Relaxed structures from a DFT study of interstitial C at the Si core of the basal 30° Shockley partial in SiC (P63mc)

They can include metastable forms and reference structures, such as a clean host or a free molecule. Learned potentials proposed many of the starting structures, and made any amorphous part.

The defect in the dipole's cell (C449Si448, charge -2), relaxed in r2SCAN:
897
Lattice="19.1785 -20.1684 -0.681 18.2296 20.1684 0.7312 0 0 12.3107" pbc="T T T"
Si 11.868 0.265 0.042
C 19.042 -2.833 0.143
C 24.351 -2.777 0.096
Si 20.811 -2.198 0.108
C 15.39 -0.331 0.077
C 17.273 -17.959 0.205
Si 20.835 -17.333 0.205
C 20.893 -5.35 0.229
Si 19.105 -4.728 0.217
Si 15.488 -2.22 0.184
C 15.553 -15.438 0.291
C 20.888 -15.442 0.256
Si 19.113 -14.811 0.266
C 19.141 -12.914 0.293
C 24.502 -12.925 0.318
Si 15.584 -12.294 0.325
Si 20.926 -12.288 0.294
C 15.592 -10.407 0.323
C 20.932 -10.397 0.302
Si 17.369 -9.774 0.3
Si 22.715 -9.755 0.324
C 17.36 -7.881 0.278
C 22.704 -7.857 0.314
Si 15.582 -7.264 0.293
Si 20.92 -7.239 0.277
C 15.559 -5.378 0.264
Si 13.781 -4.758 0.306
Si 24.481 -4.664 0.263
C 13.738 -2.865 0.27
Si 10.25 -2.32 0.335
C 13.805 -12.909 0.362
C 10.258 -10.396 0.423
C 26.289 -10.4 0.391
Si 12.037 -9.781 0.372
C 12.033 -7.897 0.352
Si 10.254 -7.29 0.414
Si 26.288 -7.166 0.409
C 10.25 -5.417 0.419
C 26.288 -5.242 0.399
Si 28.07 -9.752 0.461
C 28.065 -7.846 0.497
Si 8.481 -4.787 0.496
C 8.488 -2.908 0.537
C 31.7 -5.362 0.631
Si 29.92 -4.667 0.594
Si 8.668 0.248 0.594
C 3.228 -2.846 0.677
Si 5.002 -2.222 0.657
C 30.094 -2.817 0.76
C 27.482 -2.438 0.778
Si 31.813 -2.204 0.759
C 5.078 -0.328 0.755
Si 3.328 0.312 0.787
C 31.904 -0.299 0.873
Si 30.141 0.316 0.929
Si 35.425 0.316 0.857
C 3.428 2.203 0.882
Si 7.051 2.789 0.943
C 8.848 2.115 0.991
C 30.206 2.231 1.036
Si 33.737 2.838 0.973
C 7.09 4.686 1.001
Si 5.303 5.342 0.97
Si 7.112 7.869 1.046
Si 28.475 2.943 1.132
Si 10.697 5.301 1.125
Si 32.014 5.365 1.07
C 10.69 7.213 1.129
C 28.489 4.813 1.156
Si 26.711 5.408 1.224
C 26.709 7.291 1.222
Si 12.473 7.857 1.21
Si 28.488 7.895 1.166
C 12.468 9.752 1.224
Si 24.928 10.394 1.223
C 24.932 12.277 1.221
C 24.994 2.254 1.288
Si 23.225 2.86 1.345
C 12.496 4.683 1.259
C 17.862 4.725 1.35
C 23.18 4.753 1.305
Si 16.076 5.349 1.324
Si 21.405 5.37 1.329
C 16.052 7.244 1.285
C 21.383 7.264 1.303
Si 17.828 7.875 1.303
Si 23.155 7.892 1.276
C 17.821 9.763 1.295
C 23.151 9.774 1.262
Si 14.252 10.39 1.27
Si 19.599 10.398 1.293
C 14.264 12.284 1.297
C 19.61 12.29 1.304
Si 12.48 12.927 1.27
Si 17.833 12.914 1.318
Si 23.162 12.906 1.271
C 23.18 14.789 1.304
Si 21.415 15.429 1.345
Si 25.075 0.343 1.37
C 14.337 2.189 1.415
C 19.701 2.216 1.408
Si 12.523 2.787 1.351
Si 17.916 2.836 1.413
C 17.865 14.802 1.354
Si 16.091 15.437 1.361
C 16.153 17.332 1.428
Si 17.932 17.961 1.436
C 23.334 -0.291 1.485
Si 19.803 0.32 1.51
C 18.012 19.858 1.511
Si 23.515 -2.175 1.642
C 18.052 -0.321 1.557
Si 14.449 0.298 1.591
C 19.934 -17.96 1.731
C 16.388 -2.847 1.722
C 21.728 -2.817 1.67
Si 18.146 -2.211 1.67
C 12.659 -0.353 1.688
Si 18.166 -17.332 1.751
C 18.216 -15.441 1.801
Si 16.445 -14.811 1.829
Si 21.792 -14.814 1.803
C 21.819 -12.916 1.831
Si 18.251 -12.292 1.836
C 18.259 -10.404 1.838
Si 20.039 -9.767 1.836
C 14.693 -7.885 1.842
C 20.028 -7.872 1.817
Si 18.248 -7.254 1.809
C 18.221 -5.366 1.769
C 23.58 -5.325 1.805
Si 16.44 -4.741 1.783
Si 21.787 -4.712 1.761
Si 12.826 -2.236 1.802
C 16.471 -12.916 1.856
Si 12.923 -12.284 1.911
Si 23.607 -12.289 1.854
C 12.927 -10.403 1.903
C 23.61 -10.395 1.869
Si 14.702 -9.777 1.864
Si 25.396 -9.75 1.918
C 25.388 -7.845 1.929
Si 12.914 -7.271 1.879
Si 23.602 -7.219 1.856
C 12.893 -5.383 1.862
Si 11.114 -4.761 1.941
C 11.066 -2.834 1.948
Si 9.366 -9.781 1.97
C 9.364 -7.903 1.959
Si 7.592 -7.28 2.02
C 7.601 -5.403 2.045
Si 27.26 -4.693 1.992
Si 28.987 -7.233 2.055
C 29.029 -5.364 2.09
Si 5.842 -4.752 2.109
Si 7.667 -2.26 2.119
Si 32.603 -4.721 2.193
C 5.88 -2.858 2.169
C 27.516 -2.86 2.184
Si 2.354 -2.21 2.228
C 7.828 -0.368 2.197
C 32.703 -2.829 2.298
Si 29.222 -2.193 2.313
Si 34.467 -2.206 2.308
C 2.427 -0.314 2.304
Si 0.671 0.317 2.331
Si 6.027 0.287 2.283
Si 27.64 0.496 2.316
C 34.541 -0.307 2.392
Si 32.773 0.322 2.429
C 6.127 2.175 2.45
Si 4.345 2.821 2.437
C 29.296 -0.304 2.497
C 32.852 2.217 2.512
C 4.395 4.713 2.493
Si 9.78 2.729 2.621
Si 31.091 2.849 2.571
C 9.791 4.646 2.629
C 31.127 4.745 2.616
Si 8 5.313 2.564
C 8.008 7.222 2.59
C 27.621 2.337 2.695
Si 29.368 5.405 2.686
C 29.377 7.289 2.697
Si 9.793 7.855 2.658
C 9.79 9.755 2.688
Si 25.858 2.901 2.797
C 25.83 4.783 2.781
Si 13.394 5.33 2.8
Si 24.058 5.389 2.828
C 13.375 7.23 2.765
C 18.721 7.254 2.848
C 24.044 7.278 2.811
Si 15.154 7.866 2.813
Si 20.494 7.882 2.841
Si 25.82 7.896 2.767
C 15.148 9.755 2.814
C 20.488 9.768 2.829
C 25.817 9.773 2.753
Si 11.577 10.39 2.758
Si 16.928 10.393 2.834
Si 22.264 10.399 2.807
C 11.589 12.283 2.793
C 22.272 12.288 2.812
Si 15.161 12.914 2.846
Si 20.5 12.913 2.844
C 26.049 -0.282 2.93
C 11.605 2.135 2.893
C 22.351 2.229 2.903
Si 15.237 2.824 2.942
Si 20.576 2.845 2.932
C 15.188 4.713 2.864
C 20.525 4.735 2.88
Si 18.745 5.359 2.881
C 16.942 12.287 2.852
C 15.201 14.801 2.887
C 20.525 14.799 2.879
Si 18.757 15.434 2.903
Si 22.447 0.331 3.007
C 17.032 2.205 2.961
C 18.808 17.328 2.965
C 15.397 -0.335 3.12
C 20.692 -0.31 3.065
Si 17.145 0.309 3.071
C 19.044 -2.834 3.221
C 24.484 -2.798 3.216
Si 15.487 -2.224 3.247
Si 20.815 -2.2 3.186
C 17.275 -17.958 3.284
Si 20.837 -17.334 3.281
C 20.889 -15.443 3.333
Si 19.113 -14.812 3.344
C 15.559 -5.379 3.337
C 20.891 -5.354 3.305
Si 19.104 -4.729 3.295
Si 24.501 -4.698 3.34
C 13.738 -2.869 3.326
Si 26.309 -2.139 3.32
Si 11.789 0.254 3.29
C 15.554 -15.437 3.37
C 13.806 -12.908 3.44
C 19.141 -12.915 3.371
C 24.499 -12.924 3.395
Si 15.584 -12.294 3.401
Si 20.925 -12.29 3.371
C 15.592 -10.407 3.398
C 20.931 -10.4 3.379
Si 12.037 -9.781 3.448
Si 17.369 -9.775 3.376
Si 22.715 -9.761 3.4
C 12.034 -7.897 3.429
C 17.36 -7.882 3.353
C 22.703 -7.862 3.39
Si 15.582 -7.265 3.37
Si 20.919 -7.243 3.354
Si 13.782 -4.761 3.378
C 10.257 -10.394 3.501
C 26.288 -10.406 3.469
Si 28.074 -9.768 3.541
Si 10.254 -7.291 3.482
Si 26.286 -7.228 3.492
C 10.249 -5.419 3.489
C 26.287 -5.349 3.475
C 28.074 -7.868 3.574
Si 8.478 -4.793 3.584
C 8.475 -2.92 3.647
Si 10.228 -2.318 3.596
C 31.705 -5.362 3.711
Si 29.931 -4.704 3.672
C 3.228 -2.845 3.749
Si 5.004 -2.222 3.726
C 30.068 -2.821 3.843
C 5.087 -0.327 3.798
Si 3.332 0.311 3.844
Si 8.594 0.263 3.843
Si 31.821 -2.197 3.855
Si 35.431 0.318 3.939
C 31.885 -0.294 3.969
Si 30.115 0.345 4.032
C 3.43 2.202 3.956
Si 7.037 2.804 4.028
Si 5.299 5.345 4.048
C 8.813 2.138 4.088
C 30.212 2.237 4.121
Si 33.739 2.84 4.053
C 7.082 4.695 4.08
Si 32.017 5.366 4.149
Si 7.112 7.864 4.123
C 10.217 -0.508 4.157
Si 28.473 2.909 4.216
C 28.486 4.793 4.235
Si 10.699 5.3 4.2
C 10.691 7.211 4.206
Si 28.488 7.898 4.243
C 12.501 4.688 4.33
Si 26.714 5.406 4.302
C 26.71 7.29 4.299
Si 12.474 7.853 4.29
C 12.47 9.747 4.306
C 23.152 9.774 4.339
Si 14.253 10.388 4.349
Si 24.929 10.396 4.3
C 24.932 12.279 4.298
Si 12.484 12.919 4.346
Si 23.162 12.906 4.346
Si 25.119 0.351 4.443
C 24.998 2.252 4.357
Si 12.536 2.797 4.422
Si 23.226 2.858 4.418
C 17.861 4.724 4.428
C 23.182 4.751 4.381
Si 16.074 5.348 4.402
Si 21.406 5.369 4.406
C 16.051 7.243 4.363
C 21.384 7.263 4.38
Si 17.828 7.874 4.381
Si 23.156 7.892 4.353
C 17.821 9.762 4.374
Si 19.599 10.397 4.371
C 14.267 12.284 4.376
C 19.611 12.289 4.383
Si 17.834 12.913 4.396
C 17.868 14.801 4.435
C 23.18 14.79 4.378
Si 16.095 15.436 4.442
Si 21.416 15.43 4.421
C 23.358 -0.295 4.544
C 14.354 2.19 4.486
C 19.696 2.215 4.484
Si 17.912 2.834 4.49
C 16.166 17.331 4.519
Si 17.94 17.961 4.521
C 18.031 -0.32 4.635
Si 19.789 0.318 4.585
C 18.016 19.858 4.593
C 21.733 -2.822 4.738
Si 18.135 -2.21 4.744
Si 23.519 -2.184 4.713
C 12.844 -0.368 4.744
Si 14.533 0.296 4.652
C 19.938 -17.961 4.81
Si 18.168 -17.333 4.831
C 18.216 -5.367 4.844
Si 21.787 -4.719 4.833
C 16.374 -2.844 4.798
C 18.217 -15.442 4.879
Si 16.445 -14.811 4.909
Si 21.789 -14.812 4.882
C 16.47 -12.915 4.934
C 21.816 -12.916 4.909
Si 18.251 -12.293 4.914
Si 23.605 -12.294 4.932
C 18.258 -10.404 4.915
C 23.607 -10.402 4.948
Si 14.707 -9.782 4.942
Si 20.038 -9.769 4.913
C 14.704 -7.897 4.919
C 20.026 -7.874 4.894
Si 18.245 -7.255 4.886
Si 23.6 -7.232 4.933
C 12.926 -5.422 4.939
C 23.58 -5.34 4.877
Si 16.434 -4.74 4.86
C 27.216 -2.753 4.931
Si 12.871 -2.263 4.875
Si 12.924 -12.282 4.989
C 12.928 -10.401 4.981
Si 9.367 -9.776 5.048
Si 25.393 -9.765 5.001
C 9.367 -7.894 5.037
C 25.382 -7.868 5.012
Si 12.93 -7.291 4.956
Si 11.154 -4.841 5.014
Si 27.195 -4.668 5.004
C 11.165 -3.011 5.017
Si 7.591 -7.282 5.099
Si 28.968 -7.223 5.132
C 7.593 -5.408 5.126
C 28.986 -5.326 5.163
Si 5.832 -4.758 5.187
C 5.848 -2.871 5.249
Si 7.604 -2.252 5.201
Si 32.6 -4.724 5.275
Si 2.363 -2.21 5.309
Si 29.053 -2.166 5.292
C 7.617 -0.358 5.298
C 32.69 -2.832 5.379
Si 34.462 -2.205 5.39
C 2.446 -0.314 5.382
Si 0.68 0.316 5.41
Si 5.931 0.303 5.374
C 29.178 -0.27 5.543
C 34.542 -0.307 5.469
Si 32.781 0.325 5.504
C 6.103 2.188 5.53
Si 4.334 2.832 5.517
C 32.853 2.219 5.591
C 4.389 4.72 5.572
Si 8.002 5.313 5.641
Si 9.8 2.742 5.689
Si 31.095 2.854 5.652
C 9.796 4.653 5.706
C 31.128 4.747 5.694
C 8.008 7.221 5.668
Si 9.794 7.852 5.738
C 27.591 2.367 5.767
Si 29.371 5.409 5.756
C 13.374 7.227 5.845
C 29.378 7.291 5.771
Si 25.819 7.899 5.843
C 9.79 9.751 5.77
C 25.818 9.777 5.83
Si 11.572 10.394 5.836
C 10.245 -0.517 5.898
Si 25.836 2.921 5.868
C 15.186 4.712 5.944
C 25.822 4.796 5.857
Si 13.391 5.327 5.881
Si 24.052 5.396 5.905
C 18.721 7.254 5.925
C 24.042 7.283 5.889
Si 15.153 7.865 5.892
Si 20.494 7.883 5.918
C 15.147 9.756 5.894
C 20.488 9.769 5.907
Si 16.928 10.393 5.912
Si 22.265 10.4 5.884
C 11.576 12.296 5.869
C 16.94 12.287 5.931
C 22.274 12.29 5.889
Si 15.16 12.914 5.925
Si 20.501 12.914 5.922
C 25.944 -0.285 5.999
C 11.637 2.153 5.953
C 17.029 2.206 6.042
C 22.35 2.23 5.974
Si 15.232 2.823 6.022
Si 20.574 2.845 6.006
C 20.524 4.736 5.956
Si 18.744 5.36 5.958
C 15.198 14.802 5.967
C 20.528 14.8 5.958
Si 18.759 15.435 5.983
C 18.815 17.33 6.048
C 20.691 -0.311 6.13
Si 22.446 0.331 6.068
Si 27.592 0.543 6.13
C 15.387 -0.331 6.23
Si 11.868 0.264 6.197
Si 17.138 0.31 6.168
C 19.036 -2.835 6.289
C 24.421 -2.802 6.299
Si 15.485 -2.221 6.336
Si 20.803 -2.202 6.251
Si 26.214 -2.147 6.326
C 17.274 -17.959 6.363
Si 20.836 -17.333 6.362
C 15.553 -15.438 6.449
C 20.888 -15.443 6.412
Si 19.113 -14.811 6.422
C 19.14 -12.915 6.449
Si 20.925 -12.29 6.449
C 17.36 -7.882 6.433
Si 15.582 -7.264 6.448
Si 20.917 -7.245 6.43
C 15.558 -5.378 6.418
C 20.888 -5.356 6.378
Si 19.101 -4.73 6.368
Si 24.472 -4.7 6.418
C 13.736 -2.865 6.424
C 13.805 -12.908 6.519
C 24.501 -12.928 6.474
Si 15.584 -12.293 6.481
C 15.592 -10.407 6.478
C 20.93 -10.401 6.457
C 26.288 -10.408 6.549
Si 12.037 -9.78 6.528
Si 17.368 -9.775 6.455
Si 22.713 -9.762 6.479
C 12.034 -7.896 6.508
C 22.7 -7.865 6.467
C 26.272 -5.314 6.524
Si 13.78 -4.759 6.461
Si 10.25 -2.32 6.49
C 10.258 -10.395 6.578
Si 28.071 -9.763 6.618
Si 10.255 -7.29 6.57
Si 26.28 -7.213 6.559
C 10.25 -5.417 6.574
C 28.066 -7.857 6.65
Si 8.481 -4.787 6.651
Si 29.896 -4.692 6.743
C 8.488 -2.908 6.692
Si 8.669 0.248 6.749
C 31.681 -5.35 6.784
C 3.23 -2.846 6.834
C 29.949 -2.801 6.842
Si 5.003 -2.222 6.813
Si 31.76 -2.2 6.905
C 5.078 -0.328 6.911
Si 3.329 0.312 6.943
C 31.884 -0.3 7.026
Si 35.425 0.317 7.019
C 3.428 2.202 7.038
Si 30.135 0.327 7.099
C 8.848 2.114 7.147
Si 7.051 2.789 7.098
Si 33.737 2.838 7.134
Si 5.303 5.34 7.125
C 30.2 2.235 7.191
C 7.09 4.685 7.157
Si 32.015 5.366 7.229
Si 7.113 7.863 7.203
Si 28.475 2.959 7.292
C 28.489 4.822 7.31
Si 10.697 5.3 7.282
C 10.69 7.212 7.287
Si 28.489 7.897 7.321
C 24.983 2.267 7.429
C 12.496 4.683 7.415
Si 26.711 5.417 7.378
C 16.052 7.245 7.441
C 26.709 7.297 7.375
Si 12.472 7.857 7.368
Si 23.154 7.894 7.431
C 12.466 9.753 7.384
C 23.151 9.775 7.417
Si 14.249 10.392 7.427
Si 19.598 10.398 7.449
Si 24.929 10.395 7.378
C 24.932 12.278 7.377
Si 12.473 12.929 7.425
Si 23.162 12.906 7.426
Si 25.048 0.366 7.526
Si 12.523 2.787 7.506
Si 23.214 2.868 7.494
C 17.861 4.726 7.505
C 23.176 4.757 7.458
Si 16.075 5.35 7.479
Si 21.401 5.373 7.484
C 21.382 7.266 7.458
Si 17.827 7.876 7.459
C 17.82 9.764 7.452
C 14.258 12.29 7.453
C 19.609 12.291 7.46
Si 17.832 12.915 7.474
C 17.864 14.803 7.512
C 23.18 14.789 7.46
Si 16.089 15.438 7.522
Si 21.416 15.429 7.501
C 23.313 -0.292 7.627
C 14.338 2.189 7.57
C 19.696 2.217 7.559
Si 17.913 2.836 7.567
C 16.154 17.332 7.599
Si 17.934 17.962 7.6
C 18.045 -0.322 7.708
Si 14.449 0.297 7.746
Si 19.794 0.32 7.658
C 18.012 19.858 7.67
C 21.691 -2.823 7.807
Si 18.139 -2.212 7.819
Si 23.458 -2.183 7.783
C 12.66 -0.353 7.844
C 19.935 -17.959 7.888
Si 18.167 -17.332 7.908
C 18.22 -5.367 7.922
Si 16.438 -4.741 7.938
Si 21.774 -4.718 7.909
C 16.383 -2.848 7.874
C 27.185 -2.718 7.88
C 18.217 -15.441 7.957
Si 16.445 -14.81 7.986
Si 21.792 -14.814 7.959
C 16.471 -12.916 8.012
C 21.819 -12.917 7.987
Si 18.251 -12.292 7.992
Si 23.606 -12.291 8.01
C 18.259 -10.404 7.994
C 23.608 -10.398 8.026
Si 14.702 -9.776 8.02
Si 20.038 -9.768 7.992
C 14.694 -7.884 7.997
C 20.027 -7.874 7.973
Si 12.914 -7.27 8.034
Si 18.247 -7.254 7.964
Si 23.595 -7.228 8.01
C 12.893 -5.383 8.017
C 23.566 -5.339 7.954
Si 12.826 -2.236 7.957
Si 12.923 -12.283 8.067
C 12.928 -10.402 8.059
Si 9.366 -9.78 8.126
Si 25.393 -9.754 8.077
C 9.364 -7.902 8.114
C 25.382 -7.852 8.085
Si 11.114 -4.761 8.096
Si 27.175 -4.642 8.067
C 11.066 -2.834 8.104
Si 7.592 -7.28 8.176
Si 28.959 -7.206 8.213
C 7.601 -5.403 8.201
C 28.967 -5.311 8.238
Si 5.843 -4.752 8.264
C 5.881 -2.858 8.325
Si 7.668 -2.26 8.275
Si 32.578 -4.717 8.355
C 32.631 -2.825 8.445
Si 2.356 -2.21 8.385
Si 29.03 -2.173 8.398
C 7.829 -0.368 8.353
Si 6.028 0.288 8.438
Si 34.428 -2.205 8.462
C 2.427 -0.314 8.46
C 34.526 -0.308 8.546
Si 0.672 0.318 8.488
Si 27.614 0.541 8.488
C 29.253 -0.295 8.64
Si 32.756 0.316 8.593
C 6.128 2.175 8.606
Si 4.345 2.821 8.593
C 4.395 4.713 8.649
C 32.844 2.213 8.668
Si 31.084 2.845 8.736
Si 8.001 5.313 8.721
C 8.008 7.223 8.748
C 27.605 2.367 8.848
Si 9.781 2.729 8.777
C 9.791 4.646 8.785
C 31.124 4.743 8.772
Si 29.368 5.407 8.845
Si 9.792 7.857 8.817
C 9.787 9.759 8.848
Si 25.841 2.928 8.943
C 25.825 4.801 8.93
C 13.375 7.231 8.922
C 29.376 7.29 8.853
Si 25.819 7.898 8.923
C 25.817 9.775 8.909
Si 11.568 10.402 8.914
C 11.568 12.305 8.948
C 11.606 2.135 9.049
C 15.188 4.713 9.019
C 20.52 4.739 9.034
Si 13.393 5.331 8.956
Si 18.742 5.361 9.036
Si 24.052 5.398 8.982
C 18.719 7.255 9.003
C 24.042 7.284 8.966
Si 15.153 7.868 8.969
Si 20.492 7.885 8.996
C 15.145 9.759 8.971
C 20.488 9.77 8.984
Si 16.926 10.395 8.99
Si 22.264 10.4 8.962
C 16.936 12.291 9.008
C 22.272 12.289 8.967
Si 15.152 12.919 9.003
Si 20.5 12.913 8.999
C 15.184 14.808 9.042
C 20.525 14.8 9.035
C 25.991 -0.219 9.054
C 17.033 2.205 9.117
C 22.341 2.237 9.051
Si 15.237 2.824 9.097
Si 20.569 2.849 9.084
Si 18.757 15.435 9.059
C 18.811 17.328 9.123
C 20.674 -0.309 9.211
Si 17.145 0.309 9.227
Si 22.421 0.339 9.151
C 24.365 -2.782 9.328
Si 20.788 -2.199 9.331
Si 26.147 -2.103 9.261
C 15.398 -0.336 9.276
C 17.272 -17.958 9.438
Si 20.837 -17.333 9.437
Si 19.1 -4.729 9.449
C 19.026 -2.835 9.371
Si 15.488 -2.224 9.403
Si 11.79 0.254 9.446
C 15.553 -15.438 9.524
C 20.889 -15.442 9.489
Si 19.113 -14.811 9.499
C 19.141 -12.915 9.526
Si 20.926 -12.288 9.527
C 20.931 -10.398 9.535
Si 17.369 -9.774 9.532
C 17.36 -7.881 9.51
C 22.702 -7.861 9.548
Si 15.583 -7.264 9.526
Si 20.918 -7.242 9.509
C 15.56 -5.378 9.493
C 20.887 -5.354 9.46
Si 13.782 -4.761 9.534
Si 24.47 -4.679 9.485
C 13.739 -2.869 9.482
C 13.806 -12.909 9.596
C 24.5 -12.922 9.551
Si 15.584 -12.294 9.557
C 15.592 -10.407 9.553
C 26.288 -10.398 9.626
Si 12.037 -9.78 9.604
Si 22.715 -9.758 9.557
C 12.034 -7.896 9.585
Si 10.254 -7.291 9.638
Si 26.28 -7.184 9.633
C 10.249 -5.419 9.645
C 26.264 -5.293 9.595
C 10.257 -10.394 9.657
Si 28.07 -9.75 9.697
C 28.062 -7.843 9.73
Si 8.479 -4.793 9.74
Si 29.879 -4.664 9.833
C 8.476 -2.919 9.803
Si 10.229 -2.318 9.751
C 31.672 -5.348 9.865
C 3.23 -2.845 9.905
Si 5.005 -2.222 9.882
C 29.888 -2.803 9.967
Si 31.696 -2.203 10.003
C 5.087 -0.327 9.954
Si 3.333 0.312 10
Si 8.594 0.263 9.998
C 31.857 -0.301 10.121
Si 35.424 0.317 10.092
C 3.431 2.202 10.112
Si 30.082 0.313 10.205
C 8.813 2.139 10.243
Si 7.037 2.805 10.183
Si 33.736 2.838 10.207
C 7.082 4.696 10.236
Si 5.3 5.347 10.204
C 10.217 -0.508 10.313
C 30.198 2.226 10.273
Si 32.015 5.365 10.305
Si 7.112 7.869 10.281
Si 28.466 2.908 10.382
C 28.483 4.795 10.391
Si 10.699 5.301 10.356
C 10.69 7.214 10.363
Si 12.472 7.859 10.445
Si 28.487 7.898 10.4
C 24.974 2.304 10.491
C 12.501 4.688 10.486
C 23.172 4.765 10.535
Si 26.711 5.408 10.459
C 16.051 7.244 10.518
C 21.381 7.268 10.535
C 26.709 7.292 10.455
Si 17.827 7.876 10.536
Si 23.154 7.894 10.509
C 12.464 9.757 10.461
C 17.82 9.764 10.529
C 23.151 9.776 10.495
Si 14.248 10.395 10.505
Si 19.598 10.398 10.526
Si 24.929 10.396 10.456
C 14.254 12.292 10.531
C 19.609 12.291 10.537
C 24.933 12.279 10.453
Si 12.467 12.937 10.505
Si 23.163 12.906 10.502
C 23.18 14.79 10.533
Si 25.061 0.424 10.557
C 14.354 2.19 10.642
C 19.697 2.217 10.641
Si 12.536 2.797 10.578
Si 17.912 2.835 10.647
Si 23.211 2.879 10.568
C 17.86 4.725 10.583
Si 16.074 5.348 10.557
Si 21.399 5.377 10.561
Si 17.831 12.915 10.551
C 17.862 14.803 10.588
Si 16.087 15.438 10.595
Si 21.416 15.43 10.576
C 27.029 -2.674 10.718
C 23.321 -0.275 10.68
Si 19.789 0.319 10.743
C 16.15 17.331 10.661
Si 17.93 17.962 10.67
C 18.011 19.858 10.746
Si 23.449 -2.167 10.842
C 18.032 -0.32 10.792
Si 14.534 0.296 10.808
C 21.687 -2.817 10.882
Si 18.136 -2.21 10.903
C 12.845 -0.368 10.9
C 19.937 -17.961 10.964
Si 18.167 -17.333 10.984
C 18.217 -15.441 11.034
Si 21.79 -14.809 11.037
Si 18.246 -7.253 11.043
C 18.218 -5.365 11.003
C 23.577 -5.325 11.035
Si 16.435 -4.739 11.017
Si 21.781 -4.711 10.988
C 16.375 -2.844 10.956
Si 12.872 -2.263 11.031
Si 16.444 -14.811 11.063
C 16.471 -12.915 11.089
C 21.818 -12.912 11.065
Si 12.923 -12.283 11.144
Si 18.251 -12.292 11.069
Si 23.608 -12.287 11.088
C 12.928 -10.402 11.136
C 18.259 -10.403 11.071
C 23.611 -10.391 11.105
Si 14.707 -9.782 11.097
Si 20.039 -9.767 11.07
C 14.705 -7.897 11.075
C 20.027 -7.871 11.052
Si 12.931 -7.29 11.112
Si 23.6 -7.215 11.089
C 12.927 -5.422 11.095
Si 9.367 -9.777 11.204
Si 25.397 -9.741 11.156
C 9.367 -7.895 11.193
C 25.389 -7.83 11.166
Si 11.155 -4.841 11.17
Si 27.161 -4.528 11.154
C 11.166 -3.011 11.173
Si 7.591 -7.282 11.255
Si 28.953 -7.18 11.293
C 7.593 -5.408 11.281
C 28.958 -5.282 11.327
Si 5.832 -4.758 11.342
Si 32.588 -4.722 11.426
C 5.848 -2.871 11.404
Si 7.604 -2.252 11.357
C 32.664 -2.832 11.502
Si 2.361 -2.21 11.461
Si 34.441 -2.206 11.525
C 7.617 -0.358 11.454
C 2.445 -0.314 11.536
Si 5.931 0.304 11.53
C 34.536 -0.308 11.618
Si 0.679 0.316 11.563
Si 28.782 -2.179 11.728
C 29.167 -0.272 11.714
Si 32.771 0.319 11.653
C 6.103 2.189 11.686
C 32.849 2.216 11.741
Si 4.334 2.833 11.673
C 4.389 4.721 11.727
Si 9.799 2.743 11.844
Si 31.088 2.846 11.803
C 31.125 4.744 11.848
Si 8.002 5.315 11.797
C 8.008 7.224 11.824
C 27.585 2.354 11.925
C 9.796 4.654 11.861
Si 29.368 5.406 11.913
C 29.377 7.289 11.927
Si 9.793 7.858 11.893
C 9.786 9.76 11.923
Si 25.835 2.915 12.024
C 25.819 4.795 12.014
Si 13.392 5.327 12.036
C 13.374 7.228 11.998
C 24.041 7.284 12.044
Si 15.153 7.866 12.046
Si 25.819 7.898 12
C 15.146 9.756 12.046
C 25.818 9.776 11.986
Si 11.566 10.407 11.992
Si 22.265 10.4 12.04
C 11.564 12.311 12.028
C 22.273 12.29 12.045
Si 26.068 -2.039 12.136
C 10.245 -0.517 12.053
C 25.867 -0.182 12.07
C 11.637 2.154 12.108
C 22.354 2.236 12.133
C 15.187 4.712 12.1
C 20.524 4.737 12.112
Si 18.744 5.36 12.114
Si 24.051 5.396 12.061
C 18.72 7.255 12.08
Si 20.493 7.884 12.074
C 20.488 9.77 12.062
Si 16.927 10.394 12.067
C 16.939 12.288 12.085
Si 15.157 12.916 12.079
Si 20.5 12.914 12.076
C 15.192 14.804 12.117
C 20.527 14.801 12.111
Si 18.757 15.435 12.135
Si 22.451 0.337 12.228
C 17.031 2.206 12.199
Si 15.233 2.823 12.178
Si 20.577 2.846 12.164
C 18.811 17.33 12.196
C 20.696 -0.308 12.293
Si 17.142 0.31 12.326
Si 27.572 0.506 12.288
